Relaxed crystal structures

CdMnO2 (R-3m), relaxed in r2SCAN+U:
{"group": "R-3m", "cell": {"a": 3.238, "c": 31.699}, "sites": [["Mn", "6c", 0, 0, 0.3724], ["Cd", "6c", 0, 0, 0.1226], ["O", "3a", 0, 0, 0], ["O", "3b", 0, 0, 0.5], ["O", "6c", 0, 0, 0.2557]]}
